Relaxed structures from a DFT study of the aqueous oxidation of the Ge-Ge bond of Ge(GeH3)2F-GeH3 (a cluster model of germanium) by HO2⁻; 3 further explicit waters, multistep oxidation

They can include metastable forms and fragments. Learned potentials proposed many of the starting structures.

The reactants' complex (1 F, 4 Ge, 16 H and 5 O atoms, charge -1, singlet), relaxed in B3LYP-D4 in a continuum of water:
26
pbc="F F F"
F 0.252 0.201 -3.674
Ge 0.129 -0.424 -1.901
Ge -1.849 0.864 -1.27
Ge 2.315 0.302 -1.09
Ge -0.179 -2.807 -2.323
O 0.019 0.721 2.062
O 1.311 0.626 2.74
O -0.151 3.253 1.344
O -0.048 -1.359 0.533
O -1.752 0.189 3.936
H -1.532 2.374 -1.351
H -2.981 0.564 -2.277
H -2.345 0.534 0.148
H 3.186 0.772 -2.276
H 3.034 -0.861 -0.377
H 2.177 1.473 -0.096
H -0.085 -3.103 -3.835
H 0.904 -3.626 -1.592
H -1.562 -3.267 -1.818
H 1.941 0.847 2.032
H -0.514 3.25 0.446
H -0.1 2.279 1.597
H 0.754 -1.864 0.733
H -0.015 -0.544 1.149
H -1.846 -0.774 3.938
H -1.063 0.378 3.224

The products' complex (1 F, 4 Ge, 16 H and 5 O atoms, charge -1, singlet), relaxed in B3LYP-D4 in a continuum of water:
26
pbc="F F F"
F -1.969 -0.271 0.555
Ge -0.249 -0.343 -0.792
Ge -0.49 2.081 -0.772
Ge -1.66 -1.97 -1.933
Ge -0.082 -1.686 2.162
O 1.299 -0.376 -1.927
O 0.659 -1.015 0.65
O 2.787 0.647 1.266
O 3.21 1.42 -1.419
O -2.733 1.411 2.381
H -1.943 2.483 -1.096
H -0.143 2.614 0.633
H 0.441 2.77 -1.794
H -0.953 -2.582 -3.165
H -2.963 -1.298 -2.415
H -2.036 -3.117 -0.973
H -0.594 -0.547 3.058
H 1.122 -2.383 2.832
H -1.171 -2.712 1.817
H 1.629 -1.278 -2.061
H 2.033 0.042 1.073
H 3.019 1.004 0.382
H 2.792 2.277 -1.594
H 2.508 0.749 -1.653
H -2.093 1.307 3.1
H -2.422 0.772 1.683

An intermediate (1 F, 4 Ge, 16 H and 5 O atoms, charge -1, singlet), relaxed in B3LYP-D4 in a continuum of water:
26
pbc="F F F"
F 1.285 -1.98 1.303
Ge 0.36 -0.138 0.629
Ge -0.132 -1.453 -1.365
Ge 2.571 0.868 0.854
Ge -1.033 -0.406 2.613
O -0.611 1.539 0.142
O -0.042 2.115 -1.069
O -2.218 1.871 -2.787
O -3.18 0.923 -0.392
O 3.53 -2.739 0.227
H -0.948 -0.695 -2.433
H 1.179 -1.934 -2.026
H -0.936 -2.71 -0.965
H 3.208 0.461 2.2
H 3.52 0.392 -0.269
H 2.512 2.411 0.802
H -1.863 -1.703 2.505
H -2.014 0.768 2.828
H -0.146 -0.519 3.873
H -0.772 2.006 -1.729
H -2.075 1.111 -3.372
H -2.745 1.51 -2.034
H -3.76 1.52 0.102
H -2.256 1.159 -0.106
H 2.669 -2.443 0.633
H 3.897 -1.933 -0.164
